Relaxed structures from a DFT study of 1,2,4-triazole adsorbed on Si0.5Ge0.5(100)-(2×1), with one H on each dimer atom

They can include metastable forms and reference structures, such as a clean host or a free molecule. Learned potentials proposed many of the starting structures, and made any amorphous part.

A slab (C2Ge28H27N3Si28), relaxed in r2SCAN+rVV10 with the first 32 atoms held:
88
Lattice="11.0667 0 0 0 11.0667 0 0 0 32" pbc="T T F"
H 3.598 0.842 5.015
H 9.121 0.841 5.006
H 4.704 1.916 5.021
H 10.257 1.954 5.036
H 0.807 3.582 5.037
H 6.372 3.599 5.017
H 1.93 4.685 5.029
H 7.483 4.721 5.046
H 9.133 6.326 5.044
H 3.584 6.371 5
H 4.724 7.489 5.036
H 10.237 7.505 5.044
H 0.831 9.102 5.049
H 6.342 9.119 5.042
H 1.928 10.234 5.017
H 7.467 10.225 5.018
Ge 2.767 0 5.959
Ge 8.3 0 5.959
Si 0 2.767 5.959
Ge 5.533 2.767 5.959
Ge 2.767 5.533 5.959
Si 8.3 5.533 5.959
Si 0 8.3 5.959
Si 5.533 8.3 5.959
Si 1.383 1.383 7.343
Ge 6.917 1.383 7.343
Si 4.15 4.15 7.343
Ge 9.683 4.15 7.343
Si 1.383 6.917 7.343
Si 6.917 6.917 7.343
Ge 4.15 9.683 7.343
Ge 9.683 9.683 7.343
Si 2.727 2.806 8.675
Si 0.052 5.512 8.702
Ge 5.534 5.532 8.722
Ge 2.754 8.275 8.741
Si 8.258 8.306 8.688
Si 5.549 11.049 8.716
Ge 11.061 0.046 8.759
Ge 8.329 2.741 8.787
Ge 4.122 1.387 9.991
Ge 9.665 6.901 9.98
Si 1.395 9.701 10.05
Si 1.372 4.128 10.135
Si 6.93 4.161 10.065
Si 9.711 1.399 10.229
Ge 4.163 6.917 10.222
Ge 6.906 9.669 10.17
Si 8.282 5.546 11.35
Si 2.766 11.055 11.348
Ge 5.535 2.777 11.384
Ge 11.052 8.325 11.357
Si 0.036 2.765 11.572
Ge 2.736 5.487 11.621
Si 5.538 8.306 11.637
Ge 8.335 11.063 11.643
Si 1.457 1.288 12.809
Ge 9.632 4.237 12.838
Si 6.987 6.834 12.836
Si 4.082 9.778 12.828
Ge 1.287 6.987 12.921
Si 9.78 9.607 12.908
Ge 6.828 1.439 12.959
Ge 4.226 4.076 12.975
Si 4.979 0.454 14.119
Si 6.075 5.083 14.127
Si 10.524 6.048 14.122
Ge 8.798 7.779 14.111
Ge 2.266 8.879 14.114
Si 0.51 10.593 14.06
Ge 3.243 2.17 14.153
Ge 7.788 3.336 14.166
H 5.753 5.546 15.507
H 10.86 5.65 15.522
H 8.374 8.147 15.544
H 0.168 11.006 15.456
H 5.313 11.056 15.497
H 2.759 2.488 15.574
H 8.261 3.015 15.592
H 2.664 8.541 15.562
N 5.476 2.819 16.681
H 6.908 1.305 17.187
H 4.035 4.316 17.23
C 6.188 2.051 17.483
C 4.742 3.566 17.548
N 5.887 2.334 18.761
N 4.955 3.31 18.826
H 6.251 1.93 19.607

A slab (C2Ge28H27N3Si28), relaxed in r2SCAN+rVV10 with the first 32 atoms held:
88
Lattice="11.0667 0 0 0 11.0667 0 0 0 32" pbc="T T F"
H 3.598 0.842 5.015
H 9.121 0.841 5.006
H 4.704 1.916 5.021
H 10.257 1.954 5.036
H 0.807 3.582 5.037
H 6.372 3.599 5.017
H 1.93 4.685 5.029
H 7.483 4.721 5.046
H 9.133 6.326 5.044
H 3.584 6.371 5
H 4.724 7.489 5.036
H 10.237 7.505 5.044
H 0.831 9.102 5.049
H 6.342 9.119 5.042
H 1.928 10.234 5.017
H 7.467 10.225 5.018
Ge 2.767 0 5.959
Ge 8.3 0 5.959
Si 0 2.767 5.959
Ge 5.533 2.767 5.959
Ge 2.767 5.533 5.959
Si 8.3 5.533 5.959
Si 0 8.3 5.959
Si 5.533 8.3 5.959
Si 1.383 1.383 7.343
Ge 6.917 1.383 7.343
Si 4.15 4.15 7.343
Ge 9.683 4.15 7.343
Si 1.383 6.917 7.343
Si 6.917 6.917 7.343
Ge 4.15 9.683 7.343
Ge 9.683 9.683 7.343
Si 2.725 2.809 8.675
Si 0.052 5.514 8.702
Ge 5.533 5.533 8.722
Ge 2.755 8.275 8.742
Si 8.259 8.303 8.688
Si 5.549 11.048 8.714
Ge 11.065 0.044 8.76
Ge 8.33 2.741 8.787
Ge 4.12 1.388 9.984
Ge 9.668 6.901 9.985
Si 1.373 4.135 10.135
Si 6.932 4.163 10.064
Si 1.393 9.696 10.054
Si 9.714 1.398 10.226
Ge 4.162 6.917 10.225
Ge 6.902 9.664 10.168
Si 2.771 11.052 11.344
Ge 5.53 2.78 11.374
Si 8.285 5.544 11.354
Ge 11.057 8.318 11.368
Si 0.036 2.773 11.568
Ge 2.728 5.499 11.63
Si 5.538 8.302 11.643
Ge 8.338 11.054 11.629
Si 1.449 1.285 12.794
Ge 9.642 4.243 12.848
Si 6.997 6.836 12.842
Si 4.076 9.771 12.834
Ge 6.835 1.436 12.927
Ge 1.29 6.992 12.95
Si 9.775 9.606 12.905
Ge 4.232 4.091 12.971
Si 5.003 0.447 14.101
Ge 3.258 2.156 14.111
Si 6.093 5.073 14.121
Si 10.527 6.051 14.146
Ge 8.8 7.782 14.125
Ge 2.25 8.9 14.125
Si 0.497 10.606 14.053
Ge 7.793 3.316 14.15
H 0.157 11.033 15.443
H 5.335 0.045 15.501
H 5.817 5.484 15.523
H 10.856 5.642 15.542
H 2.788 2.419 15.563
H 8.201 2.971 15.592
H 8.366 8.156 15.55
H 2.615 8.627 15.584
H 3 4.104 16.438
N 3.278 6.136 16.406
N 3.474 4.885 16.869
H 4.193 7.909 17.066
C 4.099 6.84 17.171
C 4.386 4.888 17.856
N 4.802 6.119 18.08
H 4.703 3.996 18.373

A slab (C2Ge28H27N3Si28), relaxed in r2SCAN+rVV10 with the first 32 atoms held:
88
Lattice="11.0667 0 0 0 11.0667 0 0 0 32" pbc="T T F"
H 3.598 0.842 5.015
H 9.121 0.841 5.006
H 4.704 1.916 5.021
H 10.257 1.954 5.036
H 0.807 3.582 5.037
H 6.372 3.599 5.017
H 1.93 4.685 5.029
H 7.483 4.721 5.046
H 9.133 6.326 5.044
H 3.584 6.371 5
H 4.724 7.489 5.036
H 10.237 7.505 5.044
H 0.831 9.102 5.049
H 6.342 9.119 5.042
H 1.928 10.234 5.017
H 7.467 10.225 5.018
Ge 2.767 0 5.959
Ge 8.3 0 5.959
Si 0 2.767 5.959
Ge 5.533 2.767 5.959
Ge 2.767 5.533 5.959
Si 8.3 5.533 5.959
Si 0 8.3 5.959
Si 5.533 8.3 5.959
Si 1.383 1.383 7.343
Ge 6.917 1.383 7.343
Si 4.15 4.15 7.343
Ge 9.683 4.15 7.343
Si 1.383 6.917 7.343
Si 6.917 6.917 7.343
Ge 4.15 9.683 7.343
Ge 9.683 9.683 7.343
Si 2.724 2.81 8.675
Si 0.051 5.514 8.703
Ge 5.535 5.531 8.722
Ge 2.755 8.273 8.741
Si 8.259 8.303 8.689
Si 5.549 11.049 8.713
Ge 11.063 0.046 8.76
Ge 8.329 2.742 8.788
Ge 4.122 1.393 9.983
Ge 9.666 6.898 9.987
Si 1.395 9.697 10.05
Si 1.369 4.133 10.137
Si 6.93 4.162 10.066
Si 9.714 1.4 10.228
Ge 4.161 6.912 10.223
Ge 6.904 9.667 10.166
Si 2.769 11.058 11.337
Ge 5.524 2.786 11.379
Si 8.283 5.542 11.359
Ge 11.052 8.326 11.365
Si 0.035 2.771 11.575
Ge 2.734 5.487 11.631
Si 5.54 8.298 11.635
Ge 8.334 11.062 11.63
Si 1.461 1.292 12.796
Si 6.989 6.832 12.843
Si 4.09 9.782 12.814
Ge 6.828 1.442 12.931
Ge 9.633 4.239 12.858
Ge 1.282 6.983 12.937
Si 9.767 9.608 12.905
Ge 4.217 4.073 12.988
Si 0.487 10.618 14.046
Si 4.995 0.452 14.1
Si 6.07 5.079 14.128
Si 10.518 6.053 14.147
Ge 8.792 7.784 14.122
Ge 2.247 8.92 14.081
Ge 3.247 2.154 14.15
Ge 7.778 3.323 14.166
H 0.168 11.02 15.448
H 5.342 0.019 15.487
H 5.773 5.514 15.521
H 10.861 5.662 15.546
H 8.364 8.16 15.548
H 2.777 2.41 15.582
H 8.188 2.976 15.605
H 2.642 8.675 15.556
H 2.683 6.847 16.07
N 3.063 4.874 16.491
N 3.2 6.204 16.652
C 3.897 4.402 17.405
H 4.034 3.342 17.552
C 4.088 6.471 17.626
H 4.357 7.471 17.925
N 4.551 5.343 18.131

A slab (C2Ge28H27N3Si28), relaxed in r2SCAN+rVV10 with the first 32 atoms held:
88
Lattice="11.0667 0 0 0 11.0667 0 0 0 32" pbc="T T F"
H 3.598 0.842 5.015
H 9.121 0.841 5.006
H 4.704 1.916 5.021
H 10.257 1.954 5.036
H 0.807 3.582 5.037
H 6.372 3.599 5.017
H 1.93 4.685 5.029
H 7.483 4.721 5.046
H 9.133 6.326 5.044
H 3.584 6.371 5
H 4.724 7.489 5.036
H 10.237 7.505 5.044
H 0.831 9.102 5.049
H 6.342 9.119 5.042
H 1.928 10.234 5.017
H 7.467 10.225 5.018
Ge 2.767 0 5.959
Ge 8.3 0 5.959
Si 0 2.767 5.959
Ge 5.533 2.767 5.959
Ge 2.767 5.533 5.959
Si 8.3 5.533 5.959
Si 0 8.3 5.959
Si 5.533 8.3 5.959
Si 1.383 1.383 7.343
Ge 6.917 1.383 7.343
Si 4.15 4.15 7.343
Ge 9.683 4.15 7.343
Si 1.383 6.917 7.343
Si 6.917 6.917 7.343
Ge 4.15 9.683 7.343
Ge 9.683 9.683 7.343
Si 2.724 2.809 8.675
Si 0.052 5.513 8.702
Ge 5.535 5.532 8.722
Ge 2.755 8.273 8.741
Si 8.259 8.303 8.689
Si 5.549 11.049 8.714
Ge 11.063 0.045 8.76
Ge 8.329 2.741 8.788
Ge 4.122 1.391 9.984
Ge 9.667 6.898 9.986
Si 1.395 9.696 10.05
Si 1.37 4.132 10.137
Si 6.93 4.162 10.066
Si 9.713 1.4 10.227
Ge 4.161 6.913 10.224
Ge 6.904 9.666 10.166
Si 2.769 11.055 11.338
Ge 5.524 2.786 11.379
Si 8.284 5.541 11.357
Ge 11.053 8.324 11.365
Si 0.034 2.77 11.573
Ge 2.734 5.487 11.63
Si 5.54 8.298 11.636
Ge 8.334 11.061 11.631
Si 1.46 1.289 12.795
Si 6.991 6.831 12.841
Si 4.09 9.78 12.818
Ge 6.827 1.441 12.932
Ge 9.634 4.237 12.856
Ge 1.28 6.979 12.936
Si 9.769 9.607 12.905
Ge 4.218 4.076 12.987
Si 0.489 10.615 14.048
Si 4.992 0.454 14.102
Ge 3.244 2.158 14.146
Si 6.075 5.078 14.127
Si 10.519 6.05 14.148
Ge 8.793 7.782 14.121
Ge 2.246 8.912 14.082
Ge 7.78 3.321 14.164
H 0.17 11.018 15.449
H 5.339 0.025 15.491
H 5.787 5.516 15.521
H 10.86 5.659 15.546
H 8.363 8.158 15.547
H 2.764 2.42 15.574
H 8.191 2.976 15.604
H 2.639 8.66 15.558
H 2.877 6.944 16.212
N 3.131 4.926 16.49
N 3.343 6.23 16.754
H 3.993 3.264 17.445
C 3.92 4.338 17.377
C 4.227 6.37 17.756
H 4.548 7.327 18.134
N 4.615 5.182 18.18

A slab (C2Ge28H27N3Si28), relaxed in r2SCAN+rVV10 with the first 32 atoms held:
88
Lattice="11.0667 0 0 0 11.0667 0 0 0 32" pbc="T T F"
H 3.598 0.842 5.015
H 9.121 0.841 5.006
H 4.704 1.916 5.021
H 10.257 1.954 5.036
H 0.807 3.582 5.037
H 6.372 3.599 5.017
H 1.93 4.685 5.029
H 7.483 4.721 5.046
H 9.133 6.326 5.044
H 3.584 6.371 5
H 4.724 7.489 5.036
H 10.237 7.505 5.044
H 0.831 9.102 5.049
H 6.342 9.119 5.042
H 1.928 10.234 5.017
H 7.467 10.225 5.018
Ge 2.767 0 5.959
Ge 8.3 0 5.959
Si 0 2.767 5.959
Ge 5.533 2.767 5.959
Ge 2.767 5.533 5.959
Si 8.3 5.533 5.959
Si 0 8.3 5.959
Si 5.533 8.3 5.959
Si 1.383 1.383 7.343
Ge 6.917 1.383 7.343
Si 4.15 4.15 7.343
Ge 9.683 4.15 7.343
Si 1.383 6.917 7.343
Si 6.917 6.917 7.343
Ge 4.15 9.683 7.343
Ge 9.683 9.683 7.343
Si 2.742 2.801 8.675
Si 0.033 5.519 8.704
Ge 5.532 5.535 8.72
Ge 2.75 8.281 8.741
Si 8.265 8.284 8.687
Si 5.542 11.064 8.712
Ge 11.06 0.049 8.759
Ge 8.337 2.736 8.793
Ge 4.148 1.414 10.029
Ge 9.638 6.873 10.031
Si 1.357 4.116 10.094
Si 6.932 4.167 10.059
Si 1.393 9.707 10.055
Ge 6.918 9.678 10.119
Si 9.719 1.392 10.24
Ge 4.161 6.921 10.219
Si 2.769 0.002 11.354
Ge 5.61 2.786 11.434
Si 8.262 5.48 11.425
Ge 11.046 8.324 11.361
Si 0.046 2.785 11.564
Ge 2.691 5.482 11.572
Si 5.547 8.351 11.59
Ge 8.315 11.044 11.618
Si 1.452 1.297 12.814
Si 6.999 6.908 12.82
Si 4.087 9.788 12.826
Ge 4.166 4.051 12.924
Ge 9.608 4.142 12.901
Ge 1.274 6.977 12.918
Si 9.772 9.614 12.901
Ge 6.923 1.45 12.99
Si 5.303 5.83 14.035
Si 5.034 0.457 14.091
Si 10.518 6.009 14.112
Ge 8.823 7.779 14.133
Ge 2.252 8.888 14.092
Si 0.497 10.602 14.062
Ge 3.261 2.146 14.161
H 4.264 6.869 14.282
Ge 8.202 2.903 14.493
H 9.268 1.856 14.948
H 5.33 0.029 15.494
H 10.865 5.667 15.526
H 2.648 8.556 15.548
H 0.174 10.993 15.465
H 2.843 2.512 15.597
H 8.38 8.143 15.563
H 7.138 4.091 15.801
N 5.632 5.619 15.846
N 6.513 4.779 16.431
H 4.295 7.03 16.69
C 5.053 6.281 16.863
C 6.425 4.968 17.741
N 5.521 5.902 18.048
H 7.027 4.415 18.443
